Relaxed structures: P4/mbm Mo3B2(201) on Fm-3m Cu(110)

1 cell of Mo3B2(201) on 6 of Cu(110), with [010] along [1-1-1]; the film is strained by +2.9% and +0.5% in the plane and −0.9% along its normal. The learned potential PET-MAD placed the film on the substrate, for up to three pairs of terminations. DFT then relaxed up to 6 Å on each side of the interface, with the rest of the substrate held and the rest of the film rigid, and the same atoms of each slab alone.

The interface (24 B, 60 Cu and 36 Mo atoms), relaxed in r2SCAN+rVV10:
120
Lattice="5.0479 3.5694 0 -5.0479 7.1388 0 0 0 38.4" pbc="T T F"
Cu -1.258 1.783 7.105
Cu 1.266 1.783 7.105
Cu -3.782 5.352 7.105
Cu -1.258 5.352 7.105
Cu 1.266 5.352 7.105
Cu -1.258 8.921 7.105
Cu -2.52 3.568 8.24
Cu 0.004 3.568 8.24
Cu 2.528 3.568 8.24
Cu -5.044 7.137 8.24
Cu -2.52 7.137 8.24
Cu 0.004 7.137 8.24
Cu -1.257 1.785 9.538
Cu 1.267 1.785 9.538
Cu -3.781 5.354 9.538
Cu -1.257 5.354 9.538
Cu 1.267 5.354 9.538
Cu -1.257 8.924 9.538
Cu 0.001 0 10.773
Cu -2.523 3.569 10.773
Cu 0.001 3.569 10.773
Cu 2.525 3.569 10.773
Cu -2.523 7.139 10.773
Cu 0.001 7.139 10.773
Cu -1.262 1.785 12.011
Cu 1.262 1.785 12.011
Cu -3.786 5.354 12.011
Cu -1.262 5.354 12.011
Cu 1.262 5.354 12.011
Cu -1.262 8.924 12.011
Cu -2.518 7.146 13.235
Cu 0.003 0.014 13.275
Cu -0.002 3.56 13.264
Cu 2.52 3.583 13.279
Cu 0.003 7.141 13.256
Cu 2.528 7.122 13.272
Cu 1.264 1.79 14.52
Cu -1.253 5.348 14.498
Cu -3.77 5.366 14.482
Cu 1.261 5.356 14.542
Cu -1.257 8.949 14.503
Cu 3.781 5.341 14.581
Cu -2.504 7.164 15.683
Cu 0.05 7.176 15.736
Cu 0.011 3.548 15.751
Cu -2.477 3.557 15.798
Cu 2.493 3.582 15.822
Cu 5.007 3.58 15.803
Cu -3.769 5.436 16.926
Cu -1.161 5.45 16.975
Cu -1.267 8.935 16.999
Cu 1.175 1.678 17.059
Cu 1.326 5.409 17.115
Cu 3.775 5.222 17.387
Cu -0.031 3.608 18.133
Cu -2.467 7.145 18.119
Cu -2.511 3.841 18.202
Cu 0.104 7.302 18.228
Cu 2.433 3.338 18.299
Cu -0.025 10.376 18.567
B 0.905 4.098 19.831
B -3.14 6.645 19.89
Mo 1.051 1.705 19.987
Mo -0.927 5.62 19.974
Mo -1.361 8.395 20.139
Mo -1.361 2.935 20.242
B 1.413 5.617 20.594
Mo 1.371 8.045 20.57
Mo 3.082 3.927 20.674
B 0.285 10.176 20.661
B 2.191 2.166 21.897
B -1.762 4.716 21.894
Mo 0.474 3.837 22.083
Mo -2.786 6.891 22.083
Mo -0.076 6.502 22.299
Mo -0.034 1.151 22.363
Mo 2.635 6.157 22.701
Mo -0.645 9.166 22.683
B 1.617 8.281 22.833
B 2.748 3.725 22.877
B -0.44 2.866 24.024
B -1.546 7.431 24.025
Mo 1.835 1.977 24.2
Mo -1.47 5.003 24.189
Mo 1.255 4.638 24.521
Mo -3.787 6.42 24.515
Mo 3.99 4.294 24.844
Mo 0.676 7.303 24.845
B 2.947 6.406 25
B -0.97 8.989 25.001
B 0.898 0.996 26.173
B -0.233 5.554 26.174
Mo -0.144 3.108 26.329
Mo -1.882 7.236 26.329
Mo 2.587 2.755 26.652
Mo -2.457 4.541 26.652
Mo 1.998 5.413 26.971
Mo 0.282 9.555 26.972
B 4.29 4.543 27.152
B 0.336 7.102 27.153
B 1.097 3.658 28.338
B -2.814 6.247 28.339
Mo 1.193 1.241 28.504
Mo -0.565 5.354 28.503
Mo -1.138 2.671 28.861
Mo -1.14 8.025 28.862
Mo 3.378 3.533 29.073
Mo 1.592 7.624 29.072
B 1.666 5.216 29.252
B 0.572 9.799 29.252
Mo 0.843 3.521 30.565
Mo -2.601 6.439 30.568
B 2.424 1.79 30.719
B -1.495 4.37 30.72
Mo 0.147 0.787 30.914
Mo 0.207 6.189 30.912
Mo 2.839 5.688 31.094
Mo -0.261 8.848 31.093
B 3.087 3.347 31.335
B 1.863 7.834 31.336

The strained slab of P4/mbm Mo3B2(201) alone (24 B and 36 Mo atoms), relaxed in r2SCAN+rVV10:
60
Lattice="5.0479 3.5694 0 -5.0479 7.1388 0 0 0 25.6" pbc="T T F"
B 0.794 4.07 7.075
B -3.067 6.693 7.075
Mo 1.026 1.716 7.319
Mo -0.925 5.691 7.32
Mo -1.337 3.012 7.457
Mo -1.36 8.35 7.457
B 1.437 5.62 7.653
B 0.304 10.174 7.653
Mo 3.022 3.88 7.822
Mo 1.417 8.099 7.822
B 2.194 2.185 9.144
B -1.757 4.746 9.144
Mo 0.469 3.85 9.35
Mo -2.752 6.927 9.35
Mo -0.042 1.156 9.533
Mo -0.041 6.51 9.533
Mo 2.675 6.182 9.887
Mo -0.638 9.193 9.887
B 2.753 3.748 10.05
B 1.631 8.309 10.05
B -0.428 2.865 11.243
B -1.524 7.444 11.244
Mo 1.855 1.996 11.421
Mo -1.466 5.002 11.422
Mo 1.271 4.653 11.743
Mo -3.777 6.438 11.743
Mo 4.007 4.302 12.059
Mo 0.693 7.311 12.06
B 2.964 6.414 12.216
B -0.954 8.997 12.217
B 0.914 1.004 13.388
B -0.217 5.562 13.389
Mo -0.127 3.116 13.545
Mo -1.866 7.245 13.545
Mo 2.603 2.763 13.868
Mo -2.441 4.549 13.867
Mo 2.014 5.421 14.187
Mo 0.299 9.563 14.188
B 4.307 4.552 14.368
B 0.352 7.111 14.368
B 1.113 3.667 15.553
B -2.798 6.255 15.554
Mo 1.209 1.249 15.72
Mo -0.548 5.362 15.718
Mo -1.122 2.679 16.077
Mo -1.123 8.033 16.077
Mo 3.395 3.542 16.288
Mo 1.609 7.632 16.288
B 1.683 5.224 16.467
B 0.589 9.807 16.468
Mo 0.86 3.529 17.78
Mo -2.584 6.447 17.783
B 2.441 1.798 17.934
B -1.479 4.378 17.936
Mo 0.164 0.796 18.13
Mo 0.224 6.198 18.128
Mo 2.855 5.697 18.309
Mo -0.244 8.856 18.309
B 3.104 3.356 18.551
B 1.88 7.842 18.551
